Relaxed point defects in ZrAsSe (Immm)

Each is one defect in a periodic cell, named by the atoms that it adds and removes. Nearby atoms may have rearranged, and its site needn't be the most stable one. Unless it was free, the lattice is the bulk crystal's, which may come from another functional.

One Zr vacancy (As18Se18Zr17), relaxed in r2SCAN:
53
Lattice="-11.0564 0 0 5.5282 7.8488 -6.4263 22.1127 -15.6976 0" pbc="T T T"
As 20.272 -6.601 -6.421
As 23.954 -6.601 -6.421
As 16.585 -3.853 -6.425
As 16.585 -1.369 -6.418
As 5.528 1.369 -6.418
As 5.528 3.853 -6.425
As -1.841 6.601 -6.421
As 1.841 6.601 -6.421
Zr 11.056 0 -4.788
Zr 14.768 -5.259 -4.703
Zr 18.401 -5.259 -4.703
Zr 11.056 -5.23 -4.734
Zr 3.706 0 -4.687
Zr 7.351 0 -4.687
Zr 0 5.23 -4.734
Zr -3.712 5.259 -4.703
Zr 3.712 5.259 -4.703
Se 14.747 -7.849 -3.756
Se 18.422 -7.849 -3.756
Se 11.056 -7.849 -3.721
Se 3.659 -2.616 -3.734
Se 7.397 -2.616 -3.734
Se 11.056 -2.614 -3.721
Se -3.659 2.616 -3.734
Se 0 2.614 -3.721
Se 3.659 2.616 -3.734
Se 12.904 -10.468 -2.707
Se 16.585 -10.475 -2.695
Se 20.265 -10.468 -2.707
Se 5.528 -5.222 -2.695
Se 9.209 -5.23 -2.707
Se 12.904 -5.23 -2.707
Se -1.832 0 -2.703
Se 1.832 0 -2.703
Se 5.528 0 -2.669
Zr 12.897 -13.078 -1.693
Zr 16.585 -13.063 -1.74
Zr 20.273 -13.078 -1.693
Zr 9.151 -7.849 -1.728
Zr 12.961 -7.849 -1.728
Zr -1.84 -2.62 -1.693
Zr 1.84 -2.62 -1.693
Zr 5.528 -2.634 -1.74
As 11.056 -14.456 -0.001
As 7.365 -11.692 -0.011
As 14.748 -11.692 -0.011
As 3.69 -9.2 -0.014
As 7.366 -9.2 -0.014
As 3.69 -6.497 -0.014
As 7.366 -6.497 -0.014
As -3.692 -4.006 -0.011
As 3.692 -4.006 -0.011
As 0 -1.241 -0.001

One Se vacancy (As18Se17Zr18), relaxed in r2SCAN:
53
Lattice="-11.0564 0 0 5.5282 7.8488 -6.4263 22.1127 -15.6976 0" pbc="T T T"
As 16.623 -6.6 -6.402
As 20.232 -6.6 -6.402
As 12.899 -3.849 -6.425
As 9.207 -1.369 -6.413
As 16.591 -1.369 -6.413
As 5.534 1.369 -6.413
As 9.207 1.369 -6.413
As 1.843 3.849 -6.425
As -1.881 6.6 -6.402
As 5.567 6.6 -6.402
Zr 18.427 -5.125 -4.786
Zr -3.685 5.125 -4.786
Zr 11.052 -5.24 -4.75
Zr 14.746 -5.24 -4.75
Zr 3.692 0 -4.715
Zr 7.371 0 -4.74
Zr 11.05 0 -4.715
Zr -0.004 5.24 -4.75
Zr 3.69 5.24 -4.75
Se 11.031 -7.849 -3.705
Se 14.767 -7.849 -3.705
Se 3.702 -2.631 -3.711
Se 7.371 -2.6 -3.725
Se 11.04 -2.631 -3.711
Se -3.685 2.6 -3.725
Se -0.016 2.631 -3.711
Se 3.702 2.631 -3.711
Se 16.641 -10.369 -2.753
Se 20.213 -10.369 -2.753
Se 5.585 -5.328 -2.753
Se 9.157 -5.328 -2.753
Se 12.899 -10.455 -2.726
Se 12.899 -5.242 -2.726
Se -1.841 0 -2.697
Se 1.843 0 -2.712
Se 5.527 0 -2.697
Zr 12.899 -13.065 -1.707
Zr 16.597 -13.07 -1.689
Zr 20.258 -13.07 -1.689
Zr 12.899 -7.849 -1.69
Zr -1.855 -2.628 -1.689
Zr 1.843 -2.633 -1.707
Zr 5.54 -2.628 -1.689
Zr 5.451 -7.849 -1.6
Zr 9.291 -7.849 -1.6
As 18.427 -14.455 -0.006
As 11.036 -11.695 -0.025
As 14.763 -11.695 -0.025
As 7.371 -9.216 -0.005
As 7.371 -6.482 -0.005
As -0.021 -4.003 -0.025
As 3.706 -4.003 -0.025
As -3.685 -1.243 -0.006
